Relaxed structures: Fd-3m MgAl2O4(100) on Cmc21 SrBi2Ta2O9(100)

1 cell of MgAl2O4(100) on 1 of SrBi2Ta2O9(100), with [01-1] along [001]; the film is strained by −2.9% and −3.2% in the plane and +3.3% along its normal. The learned potential PET-MAD placed the film on the substrate, for up to three pairs of terminations. DFT then relaxed up to 6 Å on each side of the interface, with the rest of the substrate held and the rest of the film rigid, and the same atoms of each slab alone.

The interface (18 Al, 8 Bi, 9 Mg, 72 O, 4 Sr and 8 Ta atoms), relaxed in r2SCAN+rVV10:
119
Lattice="5.518 0 0 0 5.5331 0 0 0 57.6" pbc="T T F"
O 1.393 0.342 6.843
O 4.155 5.213 6.843
Bi 2.537 4.596 7.941
Bi 5.297 0.95 7.953
O 2.872 0.779 9.254
O 0.115 4.758 9.254
O 4.294 2.709 10.993
O 1.533 2.82 10.999
Ta 2.834 1.353 11.055
Ta 0.074 4.178 11.054
O 1.445 0.042 11.514
O 4.205 5.49 11.514
Sr 0.034 1.392 13.131
O 2.891 1.611 13.131
O 0.132 3.922 13.131
Sr 2.792 4.141 13.131
O 1.41 0.084 14.844
O 4.169 5.449 14.844
Ta 2.833 1.373 15.233
O 4.364 2.648 15.232
O 1.605 2.885 15.232
Ta 0.073 4.16 15.233
O 2.911 1.032 17.081
O 0.152 4.501 17.081
Bi 5.305 1.216 18.075
Bi 2.546 4.317 18.075
O 4.055 2.712 19.287
O 1.296 2.821 19.287
O 1.296 0.055 19.352
O 4.055 5.478 19.352
Bi 2.546 1.55 20.564
Bi 5.305 3.983 20.564
O 0.152 1.734 21.558
O 2.911 3.799 21.558
O 1.605 0.118 23.407
Ta 0.073 1.393 23.407
Ta 2.833 4.14 23.407
O 4.364 5.415 23.407
O 4.169 2.682 23.795
O 1.41 2.851 23.795
O 0.132 1.156 25.508
Sr 2.792 1.375 25.508
Sr 0.034 4.158 25.508
O 2.891 4.378 25.508
O 4.166 2.678 27.242
O 1.405 2.849 27.241
O 1.605 0.123 27.583
Ta 0.087 1.407 27.625
Ta 2.848 4.17 27.594
O 4.368 5.423 27.579
O 2.854 3.838 29.43
O 0.093 1.605 29.499
Bi 2.847 1.715 30.262
Bi 0.086 4.127 30.488
O 1.406 0.09 31.395
O 4.294 0.09 31.396
Al 0.091 1.306 31.705
O 1.418 2.651 31.666
O 4.283 2.651 31.666
Mg 2.849 5.321 32.667
O 0.092 1.398 33.536
O 0.093 3.873 33.639
Al 1.457 2.686 33.732
Al 4.246 2.686 33.732
O 2.851 1.381 33.809
O 2.851 3.901 33.886
Mg 0.092 5.409 34.735
O 1.596 2.617 35.658
O 4.107 2.618 35.657
Al 2.852 1.242 35.789
Al 2.851 4.011 35.82
O 1.586 5.399 35.947
O 4.116 5.398 35.947
Mg 0.092 2.637 36.842
O 2.855 1.135 37.738
O 2.848 4.138 37.739
Al 1.472 5.403 37.888
Al 4.23 5.403 37.887
O 0.095 1.135 38.036
O 0.089 4.138 38.036
Mg 2.852 2.636 38.926
O 1.356 5.4 39.823
O 4.349 5.407 39.822
Al 0.094 1.253 39.97
Al 0.093 4.02 39.969
O 1.357 2.634 40.118
O 4.349 2.64 40.118
Mg 2.853 5.403 41.014
O 0.089 1.371 41.904
O 0.096 3.902 41.903
Al 1.471 2.637 42.052
Al 4.231 2.637 42.053
O 2.848 1.371 42.201
O 2.854 3.901 42.201
Mg 0.093 5.403 43.091
O 1.59 2.641 43.987
O 4.115 2.633 43.988
Al 2.852 1.253 44.134
Al 2.853 4.02 44.135
O 1.589 5.406 44.283
O 4.116 5.401 44.283
Mg 0.098 2.695 45.174
O 2.857 1.14 46.064
O 2.852 4.131 46.077
Al 1.468 5.41 46.214
Al 4.215 5.383 46.201
O 0.025 1.152 46.305
O 0.075 4.173 46.397
Mg 2.999 2.635 47.284
Al 0.055 1.329 48.12
O 1.379 5.513 48.068
O 1.413 2.552 48.404
O 4.376 5.467 48.383
O 4.49 2.724 48.526
Al 0.189 4.113 48.486
Mg 2.669 5.515 49.571
Al 1.845 2.697 50.15
O 1.161 4.246 50.214
O 2.574 1.387 50.812

The strained slab of Fd-3m MgAl2O4(100) alone (18 Al, 9 Mg and 36 O atoms), relaxed in r2SCAN+rVV10:
63
Lattice="5.518 0 0 0 5.5331 0 0 0 33.6" pbc="T T F"
O 4.387 0.155 6.995
Al 0.161 0.936 7.625
O 1.712 1.606 7.593
Mg 2.975 0.062 8.222
Al 1.578 2.547 9.32
O 0.188 3.757 9.282
O 0.02 1.32 9.39
O 2.926 3.887 9.446
O 2.971 1.351 9.738
Al 4.318 2.677 9.693
Mg 0.097 5.261 10.504
O 1.632 2.655 11.411
O 4.138 2.702 11.507
Al 2.864 1.259 11.594
Al 2.838 4.04 11.599
O 1.586 5.408 11.728
O 4.13 5.402 11.743
Mg 0.16 2.637 12.64
O 2.86 1.14 13.529
O 2.853 4.142 13.53
Al 1.477 5.408 13.679
Al 4.236 5.407 13.678
O 0.101 1.139 13.827
O 0.094 4.142 13.827
Mg 2.858 2.641 14.717
O 1.361 5.404 15.614
O 4.355 5.412 15.613
Al 0.1 1.258 15.761
Al 0.098 4.024 15.76
O 1.362 2.638 15.909
O 4.354 2.644 15.909
Mg 2.859 5.407 16.805
O 0.094 1.375 17.695
O 0.101 3.906 17.694
Al 1.477 2.641 17.843
Al 4.236 2.641 17.844
O 2.853 1.376 17.992
O 2.86 3.906 17.992
Mg 0.099 5.407 18.882
O 1.596 2.645 19.778
O 4.12 2.638 19.779
Al 2.857 1.257 19.925
Al 2.859 4.024 19.926
O 1.595 5.411 20.074
O 4.121 5.405 20.074
Mg 0.104 2.699 20.965
O 2.862 1.145 21.855
O 2.857 4.135 21.868
Al 1.473 5.414 22.005
Al 4.221 5.387 21.992
O 0.03 1.156 22.096
O 0.08 4.177 22.188
Mg 3.005 2.639 23.075
Al 0.061 1.334 23.911
O 1.385 5.517 23.859
O 1.418 2.556 24.195
O 4.381 5.471 24.174
O 4.495 2.728 24.317
Al 0.195 4.118 24.277
Mg 2.674 5.519 25.362
Al 1.85 2.701 25.941
O 1.167 4.25 26.005
O 2.579 1.391 26.603
